Relaxed structures: amorphous Sb27As20Te53

A learned potential made each cell by melting and quenching, and DFT then relaxed it at 0 K.

A cell of the glass, with its volume free (As20Sb26Te52), relaxed in r2SCAN+rVV10:
98
Lattice="14.8652 0 0 0 14.8652 0 0 0 14.8652" pbc="T T T"
Sb 4.422 8.564 0.205
As 13.879 9.566 0.286
Te 2.864 12.725 0.277
As 4.254 0.202 0.4
Te 6.021 2.997 0.397
Te 3.01 5.646 0.71
Te 1.306 9.576 1.642
As 14.248 4.05 1.658
Sb 8.445 1.972 1.774
Te 7.293 14.053 1.87
Te 9.458 4.919 1.952
Sb 0.689 13.545 1.957
As 12.56 10.808 2.066
Te 11.487 0.763 2.182
As 13.866 6.453 2.22
Te 8.566 10.031 2.225
Te 1.382 1.342 2.413
Sb 4.984 4.539 2.517
Sb 6.933 6.766 2.597
Sb 1.594 6.977 2.796
As 10.924 9.035 2.759
Te 4.689 8.653 2.992
As 9.245 13.145 3.446
Sb 12.384 3.148 3.452
As 13.719 10.026 4.145
Te 2.032 12.229 4.148
As 5.514 12.3 4.129
Sb 5.347 0.141 4.361
Sb 9.339 4.183 4.675
Te 9.514 0.511 4.846
Te 2.273 4.374 4.811
Te 13.269 6.244 4.773
As 14.353 12.361 4.774
Te 11.254 10.338 5.115
Te 6.503 3.707 5.309
As 7.703 12.37 5.302
Te 14.024 1.852 5.383
Te 9.509 6.853 5.544
Te 2.029 8.41 6.056
Te 3.135 0.123 6.192
As 7.298 14.646 6.209
Sb 4.262 11.221 6.26
Te 6.253 9.195 6.38
Sb 0.71 5.955 6.503
Sb 3.562 2.829 7.008
As 12.028 2.064 7.057
Te 0.056 12.046 7.329
As 7.919 6.384 7.6
Te 8.053 3.719 7.714
Te 12.673 4.449 8.021
Te 8.272 9.958 8.126
Te 12.584 10.822 8.126
Sb 4.997 13.22 8.25
Te 4.289 5.611 8.336
Te 10.959 13.549 8.329
Sb 13.243 0.316 8.755
Te 1.325 2.667 8.777
Te 13.337 8.108 8.809
Te 2.266 9.103 8.764
As 9.738 6.951 9.146
Te 5.453 1.714 9.324
Sb 4.97 8.3 9.408
As 10.629 4.653 9.625
Te 2.589 13.438 9.781
Sb 9.477 1.327 9.974
As 5.701 4.276 10.132
Te 6.102 11.12 10.234
Sb 2.959 1.301 10.706
Te 8.239 13.736 10.805
Te 10.141 10.105 10.884
As 2.386 6.108 11.034
Te 13.912 11.543 11.076
Te 12.058 1.358 11.164
Te 8.155 6.85 11.279
Sb 11.014 12.762 11.333
As 11.896 5.794 11.396
Sb 12.735 8.847 11.467
As 3.973 7.79 11.928
Te 8.25 2.832 12.125
Sb 13.953 4.208 12.12
Te 2.261 9.8 12.056
Te 3.931 4.252 12.172
Sb 4.161 12.086 12.229
Te 5.325 0.134 12.886
Te 0.656 0.517 12.861
Te 0.552 6.497 13.005
Sb 9.95 5.617 13.22
Sb 0.057 11.658 13.762
Sb 7.922 13.635 13.841
Te 9.636 1.34 14.069
Sb 8.819 9.646 14.249
Te 5.992 11.123 14.338
Te 10.461 12.149 14.334
Te 13.516 14.14 14.412
Te 12.546 3.701 14.537
Te 11.147 7.925 14.515
Sb 2.31 1.967 14.704
Te 6.796 7.033 14.671

A cell of the glass, with its volume free (As20Sb28Te54), relaxed in r2SCAN+rVV10:
102
Lattice="15.0553 0 0 0 15.0553 0 0 0 15.0553" pbc="T T T"
Sb 9.938 11.616 0.25
Te 12.209 9.853 0.424
Sb 10.382 7.695 0.59
Te 12.016 13.999 0.813
Sb 7.273 3.126 1.082
Sb 4.695 9.406 1.085
Te 7.699 14.163 1.136
Te 12.114 4.705 1.439
Sb 1.162 5.358 1.648
Te 2.852 1.243 1.658
Te 3.944 3.755 1.653
Te 13.778 6.941 1.769
Te 1.924 9.826 1.785
Sb 9.999 0.651 1.865
Te 13.66 2.608 2.385
Te 4.968 7.107 2.757
Te 5.597 11.366 2.934
Te 9.377 7.903 3.219
Te 9.628 11.403 3.166
Sb 12.361 12.183 3.208
Te 14.926 14.463 3.195
Te 8.621 3.957 3.492
Sb 2.262 7.164 3.616
Te 5.875 1.325 4.121
As 12.053 2.006 4.388
Te 14.09 9.825 4.446
Te 2.169 13.653 4.57
Sb 3.037 1.385 4.684
As 6.241 3.893 4.709
As 11.522 7.218 4.657
Sb 9.451 14.351 4.871
Te 2.996 4.637 4.985
Sb 5.087 9.558 5.08
As 13.472 0.166 5.335
Te 14.328 5.65 5.261
As 11.826 13.357 5.572
As 11.902 9.434 5.819
Te 7.753 9.432 5.94
Sb 1.506 10.615 5.908
Te 10.322 5.655 6.352
Sb 12.771 3.625 6.488
Te 9.714 1.548 6.638
As 1.191 4.823 6.903
Te 0.344 2.319 7.003
Te 4.294 11.61 6.979
Te 7.912 13.135 6.963
As 0.205 12.699 7.071
As 6.699 3.961 7.182
Sb 6.907 1.209 7.321
Te 4.606 7.236 7.479
Te 1.169 8.493 7.73
Te 3.761 1.225 7.756
As 4.277 3.827 7.805
Sb 7.397 7.499 8.002
Sb 12.91 8.871 8.357
As 9.997 12.964 8.591
Te 10.19 9.664 8.692
Te 13.477 11.647 8.825
Sb 3.676 9.505 8.938
Te 12.932 0.401 8.977
Te 1.771 13.35 9.081
Te 13.778 5.271 9.233
Te 9.72 3.791 9.456
Sb 11.051 6.248 9.47
As 10.391 0.147 9.596
Te 6.703 9.503 10.066
Te 7.337 1.276 10.218
As 6.623 5.74 10.508
Te 4.417 4.342 10.556
As 8.529 12.562 10.569
Sb 0.67 11.079 10.651
Te 0.851 2.252 10.763
Sb 13.06 2.572 10.92
Sb 4.638 0.893 10.954
Te 4.715 13.027 10.961
Sb 0.112 6.484 11.374
Sb 9.557 10.179 11.417
Te 3.387 7.635 11.488
Te 13.603 8.782 11.714
As 10.199 13.934 11.831
As 6.004 7.722 11.916
Sb 8.484 4.391 12.041
Te 10.374 6.481 12.33
Te 11.756 11.882 12.366
As 14.787 12.941 12.363
Sb 1.833 14.62 12.764
Te 2.972 10.231 12.902
Te 12.672 0.862 13.249
As 1.117 3.152 13.248
Te 6.256 12.489 13.244
Te 14.052 4.718 13.314
Sb 7.77 14.946 13.47
Te 5.268 1.318 13.688
Sb 4.197 4.445 13.912
As 0.822 9.533 14.35
Te 2.431 6.637 14.524
Sb 0.135 1.06 14.624
As 0.134 11.95 14.631
Te 9.741 2.485 14.712
Te 6.804 5.528 14.675
Te 8.174 9.261 14.822
Te 2.627 12.854 14.888

A cell of the glass, with its volume free (As20Sb26Te52), relaxed in r2SCAN+rVV10:
98
Lattice="14.853 0 0 0 14.853 0 0 0 14.853" pbc="T T T"
Te 4.201 8.358 0.163
Te 10.882 3.351 0.432
Sb 1.309 5.653 0.412
Te 5.165 4.328 0.5
Te 11.108 12.38 0.52
Sb 8.56 8.75 0.698
Te 13.307 0.462 1.166
Te 6.964 1.15 1.504
As 4.632 12.973 1.463
As 3.723 6.211 1.641
Te 2.505 1.064 1.7
As 8.874 4.388 1.774
Te 0.371 8.473 1.841
Sb 2.709 10.062 1.886
Sb 7.239 13.112 1.97
Sb 10.714 1.068 2.079
Te 0.151 4.367 2.642
Te 10.659 5.875 3.017
Te 6.756 6.904 3.171
Sb 13.327 11.786 3.166
As 12.099 9.359 3.285
Te 9.537 9.953 3.29
As 4.079 14.549 3.331
Te 14.584 0.329 3.704
Sb 7.527 2.771 4.235
Te 4.702 3.276 4.294
As 1.962 5.235 4.326
Te 11.104 13.201 4.303
Te 11.375 2.457 4.447
Te 3.649 9.052 4.442
Te 6.64 11.658 4.354
As 2.477 13.081 4.528
Sb 1.029 7.849 4.702
Sb 8.984 7.332 4.8
Te 7.892 0.101 5.29
As 12.543 0.283 5.404
Sb 5.467 5.84 5.538
Te 14.496 11.079 5.685
Sb 12.183 9.483 6
Sb 4.321 11.851 6.073
Te 13.277 6.793 6.278
Te 1.511 14.773 6.313
Te 7.958 4.728 6.435
Te 1.087 4.009 6.497
Te 6.389 8.761 6.873
Sb 3.32 2.073 6.958
As 2.16 7.681 7.33
Te 9.582 11.502 7.327
Te 5.385 14.363 7.331
Te 9.384 0.844 7.515
Te 11.512 4.039 8.028
Te 3.385 5.496 8.211
Te 2.001 11.917 8.442
Te 10.21 7.42 8.479
Te 14.773 7.329 8.631
Te 13.232 1.967 8.837
Sb 8.285 9.448 8.823
Sb 12.164 13.006 8.77
Sb 8.192 13.616 9.053
Sb 3.461 9.372 9.153
Te 6.235 3.073 9.252
Te 12.87 10.354 9.516
Te 5.357 6.981 9.721
Sb 3.924 13.734 9.775
Te 2.492 1.843 9.89
As 10.103 2.998 10.025
Te 5.705 11.394 10.167
As 8.145 4.534 10.47
Te 14.307 14.03 10.461
As 12.456 5.829 10.646
As 10.308 13.155 10.727
Te 6.579 0.388 11.103
As 10.311 6.951 11.076
Sb 0.412 11.077 11.052
Te 1.707 8.482 11.211
As 13.563 2.529 11.408
Sb 0.713 4.377 11.4
Sb 4.643 2.993 11.653
As 11.589 3.9 11.837
Sb 9.072 10.571 11.985
Te 4.37 5.829 12.09
Te 10.779 0.396 12.241
Sb 11.505 9.025 12.297
Te 7.101 8.677 12.683
Te 2.743 13.176 12.656
Te 7.818 3.364 12.812
Te 13.938 6.335 12.834
Sb 5.134 11.224 12.937
As 13.201 14.387 12.869
As 12.326 12.057 13.058
Te 7.005 13.404 13.242
Te 1.708 3.171 13.748
As 14.29 10.715 13.66
Sb 7.561 5.651 14.559
As 8.878 11.233 14.584
Sb 4.599 0.306 14.738
Te 10.931 7.534 14.668
Te 0.97 12.534 14.782

A cell of the glass, with its volume free (As20Sb28Te54), relaxed in r2SCAN+rVV10:
102
Lattice="15.1297 0 0 0 15.1297 0 0 0 15.1297" pbc="T T T"
As 4.795 4.474 0.027
Te 9.983 6.341 0.126
Te 2.251 5.266 0.233
As 11.621 14.14 0.552
Te 9.58 2.303 0.955
Sb 3.593 8.087 1.066
As 10.532 10.712 1.162
Te 3.295 13.227 1.405
As 8.416 9.464 1.479
Sb 12.756 1.166 1.671
Te 14.766 14.217 1.699
Te 12.126 8.743 1.798
As 6.961 11.472 1.894
Te 2.144 2.149 2.098
Te 5.894 0.999 2.331
Sb 4.932 3.895 2.729
Te 0.618 8.787 2.866
Te 4.918 10.145 2.914
Sb 13.828 10.844 2.859
As 8.871 14.407 3.038
Te 7.647 4.721 3.265
Te 3.645 6.546 3.449
Sb 6.641 7.467 3.575
Te 9.153 8.747 3.936
Sb 3.372 0.431 3.996
Te 0.194 4.989 4.032
As 7.945 12.291 4.06
As 7.783 1.183 4.198
Te 11.254 14.354 4.237
Te 11.134 3.873 4.74
Te 1.181 12.072 4.729
As 14.238 7.524 4.818
Te 0.445 14.747 4.971
Te 5.648 13.031 5.09
Te 12.624 9.921 5.375
Te 3.787 2.619 5.806
Sb 10.269 1.286 5.973
Sb 2.277 5.334 6.027
Sb 6.606 5.92 6.051
Sb 13.729 3.696 6.151
Sb 6.493 0.291 6.45
Te 1.018 8.076 6.598
Sb 4.177 9.664 6.708
Te 8.947 7.165 7.008
Sb 14.708 10.871 7.058
Te 13.013 6.14 7.415
Sb 10.363 4.731 7.49
Te 13.254 13.41 7.522
Te 6.682 10.714 7.558
Te 7.832 3.076 7.743
Sb 0.428 0.198 7.932
Te 4.53 7.141 7.94
Te 8.689 14.209 7.861
Te 12.096 1.727 8.075
Te 0.818 4.581 8.383
Te 2.884 14.138 8.492
As 2.284 2.461 8.822
Te 12.742 9.291 8.902
Te 2.645 10.687 8.93
As 4.607 3.391 9.051
As 6.919 8.955 9.487
Sb 9.279 1.314 9.592
As 12.298 12.205 9.737
As 5.368 1.125 9.77
Sb 1.816 8.106 9.794
Te 9.28 9.818 10.206
As 9.692 5.195 10.618
Te 14.995 0.007 11.004
Te 13.535 3.981 10.966
Te 14.511 9.011 10.998
Te 6.146 12.969 10.977
Te 14.587 12.291 11.095
Te 10.805 14 11.193
As 3.522 0.407 11.259
Sb 5.199 10.31 11.26
As 2.09 2.454 11.357
Te 3.908 4.378 11.406
As 11.334 6.884 11.409
Te 7.215 1.73 11.599
Te 7.442 6.18 11.58
Sb 12.865 1.56 12.249
As 9.996 3.343 12.262
Sb 8.753 12.005 12.352
Te 2.404 8.488 12.654
Te 2.495 12.548 12.689
Sb 1.068 5.965 12.84
Sb 9.335 8.128 12.769
Sb 12.107 5.206 13.356
Te 6.759 10.016 13.599
Te 11.06 10.565 13.678
Te 4.634 0.913 13.759
Sb 5.144 13.216 13.835
Sb 10.023 0.402 14.004
Sb 8.396 4.223 14.243
Te 14.142 6.929 14.533
As 13.739 13.655 14.457
Te 14.193 2.42 14.59
Te 14.24 11.049 14.782
Te 8.139 13.554 14.771
Te 5.865 6.855 15.036
Sb 2.001 11.078 14.995
Sb 1.963 0.223 15.108

A cell of the glass, with its volume free (As20Sb26Te52), relaxed in r2SCAN+rVV10:
98
Lattice="14.9205 0 0 0 14.9205 0 0 0 14.9205" pbc="T T T"
Te 2.195 5.312 0.381
Sb 2.587 9.032 0.626
Sb 4.832 4.127 0.726
Te 11.793 2.343 0.752
Te 10.862 12.992 0.752
Te 14.376 10.069 0.854
Te 3.13 11.918 0.892
Te 13.316 6.212 1.09
Te 7.867 2.92 1.167
As 3.621 1.796 1.404
Te 8.798 5.593 1.446
Te 14.851 13.977 2.145
Sb 6.066 8.595 2.252
Te 7.054 11.26 2.292
Te 5.461 0.259 2.504
Sb 0.703 4.211 2.52
Te 10.214 8.441 2.833
Sb 12.156 0.293 2.867
Te 5.231 5.184 3.344
As 2.282 2.208 3.387
Te 3.577 9.097 3.418
Sb 13.918 11.624 3.617
Sb 12.192 6.556 3.807
Sb 7.359 2.977 3.967
Te 9.309 0.696 4.185
As 9.231 4.896 4.47
As 1.858 5.626 4.526
As 8.111 8.522 4.466
Te 14.237 8.3 4.557
Te 13.314 2.187 4.696
As 3.498 3.767 4.9
Te 11.783 13.011 4.964
Te 1.726 13.924 5.3
Sb 6.748 13.348 5.519
As 0.921 11.449 5.553
As 7.721 6.384 5.672
Sb 11.605 9.884 5.784
Te 5.263 0.808 5.999
Te 8.707 10.314 6.309
Sb 10.959 3.939 6.388
As 10.038 1.425 6.596
Sb 0.312 4.983 6.63
Te 3.755 7.209 6.618
As 12.402 0.582 6.681
Te 4.884 11.633 6.786
Te 11.672 7.25 6.975
Te 1.597 2.474 7.122
As 14.362 12.53 7.212
Sb 3.459 13.944 7.563
Te 8.575 13.585 7.74
Sb 8.991 7.329 7.878
Te 5.829 3.813 8.077
As 1.949 6.349 8.328
Te 12.688 10.723 8.276
As 2.381 9.959 8.533
Te 5.624 7.911 8.578
Te 0.272 8.415 8.647
Te 12.837 2.408 8.711
Te 9.488 4.621 8.767
Sb 3.19 3.697 9.215
Te 1.239 12.219 9.195
Te 11.394 13.75 9.445
Sb 7.983 1.383 9.509
As 7.235 12.303 9.622
As 9.19 10.868 10.127
As 4.052 1.361 10.247
Sb 6.556 5.585 10.166
Sb 12.36 5.588 10.203
Sb 10.804 1.447 10.464
Te 10.692 7.806 10.916
Te 1.618 0.672 11.009
Sb 3.568 9.605 11.006
As 13.534 13.457 11.03
Te 0.555 3.583 11.189
Te 7.469 14.236 11.417
Te 4.147 12.349 11.545
Te 4.168 5.427 11.717
Te 14.715 6.357 11.826
Te 7.669 9.472 11.775
Te 7.559 3.004 11.922
As 10.157 12.3 11.935
Te 12.594 11.167 12.087
As 11.391 4.272 12.388
Sb 4.775 2.704 12.537
Te 1.281 9.662 12.674
Te 13.195 0.373 12.896
As 10.608 6.539 13.206
Sb 1.875 12.544 13.303
Sb 13.869 4.213 13.559
Te 2.287 0.671 13.768
Te 8.05 6.597 13.864
Te 8.982 10.88 13.913
Sb 10.553 0.407 14.02
Te 5.121 8.43 14.389
Te 12.326 8.364 14.548
Sb 5.904 11.763 14.666
Sb 13.691 12.62 14.699
Te 6.487 14.59 14.882

A cell of the glass, with its volume free (As20Sb28Te54), relaxed in r2SCAN+rVV10:
102
Lattice="15.0935 0 0 0 15.0935 0 0 0 15.0935" pbc="T T T"
Te 1.556 0.087 0.006
Te 11.089 7.348 0.324
Te 4.484 7.563 0.616
Sb 1.259 11.848 0.748
Sb 0.995 5.18 0.923
Te 12.663 0.019 0.968
Sb 0.973 8.933 1.051
Te 10.7 11.404 1.069
Te 10.273 3.571 1.309
Sb 7.919 1.819 1.427
Te 7.219 9.581 1.658
Te 14.826 2.77 1.818
Sb 8.062 12.313 1.795
As 13.66 9.662 2.073
Te 3.775 12.145 2.322
Sb 3.363 14.986 2.279
Sb 9.769 8.736 2.495
Sb 3.243 6 2.632
Te 12.871 6.281 2.567
Te 8.395 6.13 2.912
Sb 11.767 1.891 3.03
Te 6.016 3.084 3.039
Sb 11.735 13.109 3.217
Te 14.46 11.893 3.25
Te 9.474 0.306 3.537
Te 2.163 8.438 3.595
As 1.359 14.626 4.024
As 13.825 8.201 4.062
Te 6.049 14.371 4.261
Sb 0.175 1.959 4.585
Te 2.356 3.683 4.618
Sb 10.802 5.219 4.698
Te 6.556 6.666 4.896
Te 9.453 11.543 4.916
As 11.734 9.199 5.031
Sb 2.575 11.522 5.242
Sb 7.044 1.73 5.427
Te 5.233 10.483 5.617
Te 12.947 14.434 5.923
As 2.833 14.123 5.986
Te 13.297 4.178 6.138
Sb 7.254 12.818 6.313
As 15.056 6.117 6.356
As 10.792 7.34 6.39
Sb 8.261 8.407 6.464
Sb 11.068 1.448 6.633
Te 8.982 3.985 6.739
Te 3.582 6.591 6.847
Te 13.081 10.334 7.004
As 1.848 4.62 7.097
Sb 11.181 12.507 7.242
Te 4.932 2.198 7.264
Te 8.834 14.986 7.587
As 1.012 13.886 7.708
Te 1.119 1.445 7.845
Sb 5.74 4.941 7.849
Te 1.972 10.488 8.03
Sb 4.763 10.428 8.5
Te 14.498 7.243 8.723
As 4.722 13.16 8.657
Te 10.82 4.609 8.892
Te 8.805 11.043 8.886
Te 7.394 7.483 8.971
Sb 11.657 1.551 9.509
As 2.408 13.093 9.647
As 1.169 5.594 9.681
Te 14.4 2.148 9.842
Te 11.936 13.623 9.988
Te 11.383 8.393 10.31
Te 4.364 4.652 10.358
As 3.078 6.993 10.382
Sb 8.422 4.551 10.459
As 9.397 13.036 10.55
Te 13.986 10.931 10.684
Sb 5.731 1.225 10.865
Te 6.022 13.463 10.92
Te 8.634 1.678 10.982
As 8.662 9.293 11.149
Te 2.519 0.297 11.218
As 11.907 5.983 11.2
Te 5.882 9.674 11.739
As 0.94 4.703 12.018
Te 0.278 8.834 12.21
Te 14.918 13.162 12.209
As 9.937 5.385 12.566
Te 9.732 11.354 12.634
As 2.242 6.687 12.71
Sb 12.428 9.795 12.775
Te 13.142 2.901 13.173
Sb 13.825 5.654 13.195
Te 2.802 11.63 13.182
As 3.427 14.275 13.422
Te 8.718 7.513 13.501
Sb 10.271 2.56 13.59
Te 5.541 1.497 13.712
Sb 4.545 5.615 13.69
Te 7.191 3.723 14.151
Sb 5.353 10.735 14.286
Te 13.56 12.14 14.386
Te 6.77 13.18 14.508
Te 10.416 14.871 14.463
Te 3.038 3.559 14.871
